Relaxed surfaces of Pa3Co20B6 (Fm-3m)

Miller indices refer to the conventional cell with roughly a = 10.8 Å. A slab's termination, or an adsorbate's site, needn't be the most stable one. Unless it was free, the lattice is the bulk crystal's, which may come from another functional.

A (111) slab (12 B, 40 Co and 6 Pa atoms, net moment 38.5 μB), relaxed in r2SCAN with the first 23 atoms held:
58
Lattice="7.5924 0 0 -3.7962 6.5752 0 0 0 26.9185" pbc="T T F"
Co 2.065 1.192 11.556
Co 5.527 1.192 11.556
Co 3.796 4.19 11.556
Co 0 2.861 11.796
Co -1.318 5.145 11.796
Co 1.318 5.145 11.796
B 3.796 0.213 12.248
B 2.083 3.181 12.248
B 5.509 3.181 12.248
Pa 0 0 12.399
Co 3.796 2.192 12.969
Co 2.478 0.092 13.949
Co 5.114 0.092 13.949
Co 1.318 2.1 13.949
Co 6.274 2.1 13.949
Pa 0 4.383 13.949
Co 2.637 4.383 13.949
Co 4.956 4.383 13.949
Co 0 0 14.929
Pa 3.796 2.192 15.499
B 0 1.978 15.65
B -2.083 5.586 15.65
B 2.083 5.586 15.65
Pa 0 0 7.392
Co 2.575 0.071 7.944
Co 5.017 0.071 7.944
Co 1.349 2.195 7.944
Co 6.244 2.195 7.944
Co 2.57 4.31 7.944
Co 5.023 4.31 7.944
Co 3.796 2.192 8.65
Pa 0 4.383 8.954
B 2.069 1.195 9.532
B 5.523 1.195 9.532
B 3.796 4.186 9.532
Co 0 1.494 9.925
Co -2.503 5.828 9.925
Co 2.503 5.828 9.925
Co 3.796 0.15 10.149
Co 2.028 3.213 10.149
Co 5.565 3.213 10.149
Co -1.315 3.624 16.172
Co 1.315 3.624 16.172
Co 0 5.902 16.172
Co 1.742 1.006 16.306
Co 5.85 1.006 16.306
Co 3.796 4.564 16.306
Co 0 2.075 17.758
Co -1.999 5.538 17.758
Co 1.999 5.538 17.758
Co 3.796 0.726 18.05
Co 2.526 2.925 18.05
Co 5.066 2.925 18.05
B 1.716 0.991 18.332
B 5.876 0.991 18.332
B 3.796 4.593 18.332
Pa 0 4.383 18.641
Co 0 0 18.948

A (110) slab (18 B, 60 Co and 9 Pa atoms, net moment 61.5 μB), relaxed in r2SCAN with the first 29 atoms held:
87
Lattice="7.5924 0 0 0 10.7373 0 0 0 25.7289" pbc="T T F"
Co 3.796 5.369 11.546
Co 1.318 1.864 11.705
Co 6.274 1.864 11.705
Co 1.318 8.873 11.705
Co 6.274 8.873 11.705
Co 0 4.145 12.117
B 1.713 5.369 12.1
B 5.879 5.369 12.1
Co 0 6.592 12.117
B 2.083 0 12.469
B 5.509 0 12.469
Co 3.796 1.224 12.452
Co 3.796 9.513 12.452
Co 2.478 3.504 12.864
Co 5.114 3.504 12.864
Co 2.478 7.233 12.864
Co 5.114 7.233 12.864
Co 0 0 13.023
Co 2.065 1.224 14.183
Co 5.527 1.224 14.183
B 3.796 2.423 14.183
Pa 0 2.684 14.183
Co 1.16 5.369 14.183
Pa 3.796 5.369 14.183
Co 6.433 5.369 14.183
Pa 0 8.053 14.183
B 3.796 8.314 14.183
Co 2.065 9.513 14.183
Co 5.527 9.513 14.183
Co 0 0 7.83
Co 2.566 3.621 8.003
Co 5.026 3.621 8.003
Co 2.566 7.117 8.003
Co 5.026 7.117 8.003
Co 3.796 1.233 8.254
Co 3.796 9.504 8.254
B 2.053 0 8.425
B 5.539 0 8.425
Co 0 4.102 8.62
Co 0 6.636 8.62
B 1.67 5.369 8.766
B 5.923 5.369 8.766
Co 1.322 1.908 8.951
Co 6.27 1.908 8.951
Co 1.322 8.829 8.951
Co 6.27 8.829 8.951
Co 3.796 5.369 9.15
Pa 0 0 10.39
Co 2.642 0 10.418
Co 4.95 0 10.418
Pa 3.796 2.673 10.377
B 0 2.93 10.367
Co 1.715 4.145 10.409
Co 5.877 4.145 10.409
Co 1.715 6.592 10.409
Co 5.877 6.592 10.409
B 0 7.808 10.367
Pa 3.796 8.064 10.377
Co 0 0 15.43
Co 2.501 3.47 15.485
Co 5.091 3.47 15.485
Co 2.501 7.267 15.485
Co 5.091 7.267 15.485
B 2.102 0 15.826
B 5.491 0 15.826
Co 3.796 1.276 15.958
Co 3.796 9.461 15.958
Co 0 4.177 16.166
B 1.757 5.369 16.235
B 5.835 5.369 16.235
Co 0 6.561 16.166
Co 1.333 1.781 16.748
Co 6.259 1.781 16.748
Co 1.333 8.956 16.748
Co 6.259 8.956 16.748
Co 3.796 5.369 16.837
B 0 2.939 17.725
B 0 7.799 17.725
Co 2.608 0 17.784
Co 4.984 0 17.784
Co 1.809 4.004 17.809
Co 5.784 4.004 17.809
Co 1.809 6.733 17.809
Co 5.784 6.733 17.809
Pa 3.796 2.91 18.055
Pa 3.796 7.827 18.055
Pa 0 0 18.231

A (100) slab (12 B, 40 Co and 6 Pa atoms, net moment 40.1 μB), relaxed in r2SCAN with the first 24 atoms held:
58
Lattice="7.5924 0 0 0 7.5924 0 0 0 25.0134" pbc="T T F"
Co 3.796 2.065 10.671
Co 2.065 3.796 10.671
Co 5.527 3.796 10.671
Co 3.796 5.527 10.671
Pa 0 0 11.895
Co 2.637 0 11.895
Co 4.956 0 11.895
B 2.083 2.083 11.895
B 5.509 2.083 11.895
Co 0 2.637 11.895
Co 0 4.956 11.895
B 2.083 5.509 11.895
B 5.509 5.509 11.895
Co 3.796 2.065 13.119
Co 2.065 3.796 13.119
Co 5.527 3.796 13.119
Co 3.796 5.527 13.119
Co 1.318 1.318 13.759
Co 6.274 1.318 13.759
Co 1.318 6.274 13.759
Co 6.274 6.274 13.759
B 3.796 3.796 14.318
Pa 3.796 0 14.579
Pa 0 3.796 14.579
Co 1.735 0 8.025
Co 5.857 0 8.025
Co 0 1.735 8.025
Co 0 5.857 8.025
Co 2.556 2.556 8.388
Co 5.037 2.556 8.388
Co 2.556 5.037 8.388
Co 5.037 5.037 8.388
Pa 3.796 0 8.868
Pa 0 3.796 8.868
B 0 0 9.158
B 3.796 3.796 9.534
Co 1.376 1.376 10.053
Co 6.216 1.376 10.053
Co 1.376 6.216 10.053
Co 6.216 6.216 10.053
B 0 0 14.936
Co 2.543 2.543 15.316
Co 5.05 2.543 15.316
Co 2.543 5.05 15.316
Co 5.05 5.05 15.316
Co 1.749 0 16.187
Co 5.844 0 16.187
Co 0 1.749 16.187
Co 0 5.844 16.187
Co 3.796 1.218 17.072
B 1.843 1.843 17.056
B 5.749 1.843 17.056
Co 1.218 3.796 17.072
Co 6.374 3.796 17.072
B 1.843 5.749 17.056
B 5.749 5.749 17.056
Co 3.796 6.374 17.072
Pa 3.796 3.796 17.642
